Relaxed structures from a DFT study of these cases:
- the sublimation Ga3(C6H14Sb)3(Me)6(s) → Ga3(C6H14Sb)3(Me)6(g) (C6H14Sb has SMILES C[CH](C)[Sb-][CH](C)C); molecular crystal, 4 formula units per primitive cell
- the sublimation 1/3 Ga3(C6H14Sb)3(Me)6(s) → GaC8H20Sb(g) (C6H14Sb has SMILES C[CH](C)[Sb-][CH](C)C); molecular crystal, 4 formula units per primitive cell
- solid Ga3(C6H14Sb)3(Me)6 (C6H14Sb has SMILES C[CH](C)[Sb-][CH](C)C); molecular crystal, 4 formula units per primitive cell
- gaseous Ga3(C6H14Sb)3(Me)6 (C6H14Sb has SMILES C[CH](C)[Sb-][CH](C)C); 4 formula units per primitive cell
- gaseous GaC8H20Sb, the monomer of Ga3(C6H14Sb)3(Me)6 (C6H14Sb has SMILES C[CH](C)[Sb-][CH](C)C); 4 formula units per primitive cell

They can include metastable forms, forms that only their symmetry keeps from distorting, and reference structures, such as a clean host or a free molecule. Many lattices were held, and may come from another functional.

The crystal (GaC8H20Sb), relaxed in rev-vdW-DF2 with the lattice free:
{"group": "P2_1/c", "cell": {"a": 16.275, "b": 10.427, "c": 21.339, "beta": 98.21}, "sites": [["C", "4e", 0.0116, 0.7369, 0.9106], ["C", "4e", 0.039, 0.5726, 0.2168], ["C", "4e", 0.0604, 0.6676, 0.0236], ["C", "4e", 0.061, 0.7266, 0.4743], ["C", "4e", 0.0623, 0.1157, 0.8937], ["C", "4e", 0.1251, 0.6329, 0.222], ["C", "4e", 0.1263, 0.7289, 0.7458], ["C", "4e", 0.1495, 0.2474, 0.2405], ["C", "4e", 0.1717, 0.5017, 0.5805], ["C", "4e", 0.1845, 0.0072, 0.3911], ["C", "4e", 0.2189, 0.1608, 0.7291], ["C", "4e", 0.2199, 0.1311, 0.6592], ["C", "4e", 0.2281, 0.609, 0.563], ["C", "4e", 0.2761, 0.1568, 0.9298], ["C", "4e", 0.3193, 0.5694, 0.5727], ["C", "4e", 0.3355, 0.5445, 0.0184], ["C", "4e", 0.339, 0.0216, 0.2637], ["C", "4e", 0.3742, 0.6872, 0.1919], ["C", "4e", 0.4094, 0.5154, 0.8157], ["C", "4e", 0.4302, 0.0911, 0.3644], ["C", "4e", 0.4314, 0.2225, 0.6121], ["C", "4e", 0.4459, 0.0318, 0.8101], ["C", "4e", 0.4923, 0.6635, 0.4673], ["C", "4e", 0.4963, 0.7177, 0.9262], ["Ga", "4e", 0.1774, 0.0492, 0.8971], ["Ga", "4e", 0.2683, 0.6095, 0.9395], ["Ga", "4e", 0.3711, 0.6134, 0.2776], ["H", "4e", 0.0042, 0.1414, 0.4709], ["H", "4e", 0.0067, 0.1296, 0.3151], ["H", "4e", 0.0116, 0.6863, 0.3751], ["H", "4e", 0.0159, 0.0498, 0.8687], ["H", "4e", 0.0169, 0.5686, 0.2634], ["H", "4e", 0.035, 0.6375, 0.4913], ["H", "4e", 0.0363, 0.6491, 0.8913], ["H", "4e", 0.0376, 0.0256, 0.6978], ["H", "4e", 0.0486, 0.1288, 0.9424], ["H", "4e", 0.0539, 0.2177, 0.5839], ["H", "4e", 0.0563, 0.2094, 0.8698], ["H", "4e", 0.082, 0.6692, 0.7142], ["H", "4e", 0.0875, 0.2121, 0.7244], ["H", "4e", 0.0912, 0.5799, 0.0096], ["H", "4e", 0.0916, 0.6971, 0.0707], ["H", "4e", 0.1059, 0.5299, 0.5752], ["H", "4e", 0.1077, 0.7239, 0.7936], ["H", "4e", 0.1387, 0.0377, 0.4216], ["H", "4e", 0.1475, 0.6302, 0.1755], ["H", "4e", 0.1512, 0.5372, 0.8481], ["H", "4e", 0.1522, 0.2224, 0.2909], ["H", "4e", 0.154, 0.1568, 0.2141], ["H", "4e", 0.1618, 0.0845, 0.6376], ["H", "4e", 0.1768, 0.0847, 0.0513], ["H", "4e", 0.1882, 0.6846, 0.7484], ["H", "4e", 0.1902, 0.0265, 0.1306], ["H", "4e", 0.216, 0.0939, 0.3773], ["H", "4e", 0.22, 0.6953, 0.5915], ["H", "4e", 0.2264, 0.2205, 0.6323], ["H", "4e", 0.2674, 0.2065, 0.974], ["H", "4e", 0.2719, 0.0677, 0.6519], ["H", "4e", 0.2793, 0.2026, 0.7492], ["H", "4e", 0.2817, 0.0451, 0.2834], ["H", "4e", 0.2862, 0.23, 0.8945], ["H", "4e", 0.2945, 0.5195, 0.0535], ["H", "4e", 0.3157, 0.7369, 0.1746], ["H", "4e", 0.3243, 0.5557, 0.7287], ["H", "4e", 0.3312, 0.0085, 0.0402], ["H", "4e", 0.3325, 0.0976, 0.9387], ["H", "4e", 0.3377, 0.5336, 0.6214], ["H", "4e", 0.3563, 0.1076, 0.238], ["H", "4e", 0.3605, 0.6503, 0.5659], ["H", "4e", 0.3688, 0.0428, 0.5074], ["H", "4e", 0.372, 0.2356, 0.5803], ["H", "4e", 0.3772, 0.1124, 0.3896], ["H", "4e", 0.3812, 0.6154, 0.0399], ["H", "4e", 0.3827, 0.61, 0.1581], ["H", "4e", 0.4255, 0.7439, 0.6919], ["H", "4e", 0.4257, 0.1337, 0.6392], ["H", "4e", 0.4317, 0.0685, 0.8557], ["H", "4e", 0.4367, 0.1109, 0.7754], ["H", "4e", 0.438, 0.1963, 0.1457], ["H", "4e", 0.4391, 0.6662, 0.4939], ["H", "4e", 0.446, 0.1807, 0.341], ["H", "4e", 0.4507, 0.1556, 0.9978], ["H", "4e", 0.4649, 0.5409, 0.7942], ["H", "4e", 0.4837, 0.0667, 0.4001], ["H", "4e", 0.4874, 0.575, 0.4386], ["H", "4e", 0.4881, 0.5041, 0.684], ["H", "4e", 0.4988, 0.1311, 0.5437], ["Sb", "4e", 0.1894, 0.6714, 0.4639], ["Sb", "4e", 0.2184, 0.5199, 0.284], ["Sb", "4e", 0.3774, 0.6932, 0.8632]]}

A free molecule (24 C, 3 Ga, 60 H and 3 Sb atoms), relaxed in rev-vdW-DF2:
90
pbc="F F F"
H 3.721 -2.907 -1.971
H 2.845 -3.135 -0.442
H 4.56 -2.658 -0.421
H 2.887 0.608 0.473
H 4.066 -0.615 1.014
H 2.327 -0.975 1.06
H 0.608 -2.975 -4.204
H 2.318 -3.262 -3.812
H 1.852 -2.814 -5.468
H 3.323 0.438 -4.199
H 3.418 -0.786 -5.49
H 3.987 -1.178 -3.856
H -4.086 0.026 1.132
H -5.335 -1.219 0.902
H -4.058 -1.012 -0.318
H -3.137 -4.198 1.641
H -3.514 -3.598 0.008
H -4.79 -3.676 1.243
H 1.478 -3.263 1.553
H 1.43 -2.267 3.029
H 1.429 -4.039 3.153
H -2.179 -3.209 3.928
H -0.809 -2.194 4.442
H -0.699 -3.965 4.56
H -1.111 5.513 -0.038
H -2.733 5.378 -0.754
H -1.33 4.688 -1.601
H -3.161 1.662 -0.139
H -2.627 2.401 -1.667
H -3.975 3.12 -0.756
H 2.413 2.738 2.47
H 3.027 4.381 2.186
H 2.984 3.209 0.848
H -0.709 4.966 2.371
H 0.864 5.428 3.063
H 0.188 3.817 3.393
H -2.413 -0.757 -2.378
H -3.081 -2.412 -2.297
H -1.879 -1.996 -3.543
H 0.678 -4.468 -0.455
H 0.252 -4.627 -2.179
H -0.982 -4.924 -0.925
H 3.51 2.402 -1.367
H 2.709 3.945 -1.769
H 3.188 2.826 -3.069
H -1.201 1.764 -3.422
H 0.208 2.155 -4.441
H -0.591 3.441 -3.506
H 1.751 0.266 3.145
H 0.652 -0.201 4.472
H 1.049 1.513 4.211
H -3.22 1.673 2.586
H -2.856 0.69 4.029
H -2.237 2.358 3.907
H 3.935 -0.451 -1.523
H 1.061 -0.56 -4.63
H -3.576 -1.91 2.597
H -0.823 -4.123 2.026
H -2.402 3.701 1.125
H 1.092 4.824 0.613
C 3.6 -2.513 -0.95
C 3.112 -0.471 0.474
C 1.634 -2.628 -4.4
C 3.207 -0.636 -4.416
C -4.26 -0.997 0.765
C -3.72 -3.45 1.081
C 1.045 -3.188 2.562
C -1.081 -3.135 3.936
C -1.776 4.844 -0.605
C -2.993 2.622 -0.651
C 2.438 3.561 1.737
C 0.297 4.591 2.615
C -2.171 -1.825 -2.495
C -0.117 -4.297 -1.196
C 2.788 2.882 -2.044
C -0.293 2.382 -3.486
C 0.847 0.559 3.7
C -2.448 1.44 3.333
C 3.205 -1.039 -0.941
C 1.812 -1.148 -4.072
C -3.41 -2.02 1.512
C -0.48 -3.206 2.536
C -2.017 3.517 0.107
C 1.032 4.046 1.394
Ga -0.687 -2.387 -1.277
Ga 0.991 2.007 -2.003
Ga -0.752 0.767 2.52
Sb 1.287 -0.67 -1.969
Sb -1.255 -1.581 1.248
Sb -0.13 2.417 0.447

A free molecule (24 C, 3 Ga, 60 H and 3 Sb atoms), relaxed in rev-vdW-DF2:
90
pbc="F F F"
H -1.966 -1.004 -0.898
H -2.052 -2.326 0.287
H -3.072 -2.372 -1.171
H -0.356 -4.938 -1.892
H -2.099 -4.715 -1.632
H -0.979 -4.627 -0.254
H 4.113 -2.496 -1.686
H 4.397 -4.247 -1.588
H 3.86 -3.349 -0.146
H 1.102 -4.032 -3.463
H 2.758 -4.68 -3.53
H 2.478 -2.928 -3.673
H 1.059 4.111 0.424
H 1.958 5.176 -0.68
H 2.382 3.453 -0.574
H 0.476 3.849 -3.889
H 2.032 3.326 -3.199
H 1.589 5.048 -3.191
H -3.119 0.442 -2.513
H -3.036 0.606 -4.28
H -1.756 -0.274 -3.411
H -3.235 3.149 -4.058
H -2.043 4.069 -3.112
H -3.258 3.066 -2.282
H 0.283 0.406 5.512
H 1.762 1.393 5.521
H 1.76 -0.194 4.72
H 2.549 2.582 3.373
H 1.657 2.344 1.851
H 2.619 1.014 2.539
H -3.594 -0.952 2.417
H -3.784 -1.761 3.988
H -2.586 -2.366 2.82
H -1.911 1.383 4.95
H -3.371 0.414 5.261
H -3.202 1.299 3.728
H 3.286 0.886 -0.3
H 3.698 1.726 -1.821
H 4.175 0.028 -1.584
H 1.558 0.911 -4.689
H 0.585 -0.572 -4.491
H 2.364 -0.673 -4.571
H -0.982 -3.884 2.093
H -0.095 -3.683 3.628
H 0.605 -4.666 2.316
H 3.399 -1.109 1.834
H 3.438 -2.85 2.218
H 2.966 -1.68 3.471
H -3.731 0.237 0.019
H -4.168 1.936 -0.307
H -4.275 1.294 1.348
H -0.599 3.866 2.024
H -1.918 4.468 0.986
H -2.293 3.713 2.557
H -1.027 -2.627 -2.611
H 1.932 -4.615 -1.141
H -0.319 4.543 -1.601
H -0.964 2.012 -4.066
H 0.09 2.243 3.814
H -1.425 -1.071 4.614
C -2.071 -2.094 -0.791
C -1.099 -4.365 -1.317
C 3.74 -3.431 -1.237
C 2.142 -3.841 -3.156
C 1.537 4.16 -0.565
C 1.189 4.025 -3.068
C -2.429 0.597 -3.357
C -2.592 3.116 -3.159
C 1.152 0.705 4.906
C 1.953 1.854 2.792
C -3.042 -1.452 3.23
C -2.648 0.713 4.48
C 3.38 0.764 -1.389
C 1.52 -0.074 -4.196
C 0.017 -3.76 2.535
C 2.894 -1.908 2.397
C -3.687 1.26 0.417
C -1.624 3.666 1.683
C -0.978 -2.859 -1.533
C 2.294 -3.702 -1.644
C 0.55 3.868 -1.692
C -1.662 1.909 -3.218
C 0.747 1.383 3.601
C -2.005 -0.521 3.853
Ga 1.668 0.153 -2.217
Ga 0.995 -2.167 1.834
Ga -1.829 1.886 0.797
Sb 0.987 -2.094 -0.868
Sb -0.316 1.842 -1.461
Sb -0.503 0.069 2.336

A free molecule (8 C, 1 Ga, 20 H and 1 Sb atoms), relaxed in rev-vdW-DF2:
30
pbc="F F F"
H 2.489 -2.225 -1.892
H 3.366 -0.758 -1.394
H 2.953 -0.99 -3.107
H 0.018 1.377 -3.627
H 1.618 1.962 -3.101
H 0.153 2.321 -2.129
H 0.575 -3.421 1.33
H 1.811 -2.692 2.385
H 1.906 -2.474 0.625
H 0.67 0.902 1.918
H 1.991 0.1 1.031
H 1.825 -0.137 2.784
H -2.249 1.431 -1.757
H -3.598 0.681 -0.871
H -3.168 2.379 -0.563
H -1.808 0.622 2.508
H -3.32 0.163 1.691
H -2.93 1.881 1.943
H -0.333 -1.366 2.435
H -0.943 1.636 0.381
Ga 0.909 -0.146 -1.767
Sb -0.979 -1.068 -0.164
C 2.594 -1.148 -2.079
C 0.656 1.562 -2.746
C 1.206 -2.53 1.474
C 1.253 -0.028 1.843
C -2.749 1.379 -0.777
C -2.495 0.895 1.693
C 0.379 -1.253 1.598
C -1.8 0.944 0.336

A free molecule (8 C, 1 Ga, 20 H and 1 Sb atoms), relaxed in rev-vdW-DF2:
30
pbc="F F F"
H 1.941 2.15 2.535
H 1.192 3.252 1.356
H 2.95 2.992 1.313
H 1.849 0.823 -2.405
H 3.447 0.662 -1.647
H 2.726 2.281 -1.836
H -1.016 -0.225 3.562
H -2.236 1.018 3.186
H -0.52 1.325 2.84
H -2.053 0.631 -0.59
H -1.195 1.856 0.379
H -2.896 1.477 0.727
H 1.778 -1.737 -2
H 1.087 -3.289 -1.471
H 0.575 -2.569 -3.015
H -1.425 -3.379 -0.702
H -1.88 -2.684 -2.276
H -2.405 -1.896 -0.771
H -2.253 -0.83 1.47
H -0.469 -0.638 -1.757
Ga 1.694 1.031 0.187
Sb 0.346 -1.151 0.828
C 1.984 2.496 1.494
C 2.5 1.227 -1.616
C -1.301 0.547 2.83
C -1.929 1.031 0.427
C 0.853 -2.334 -1.971
C -1.568 -2.43 -1.246
C -1.491 -0.032 1.43
C -0.284 -1.605 -1.261
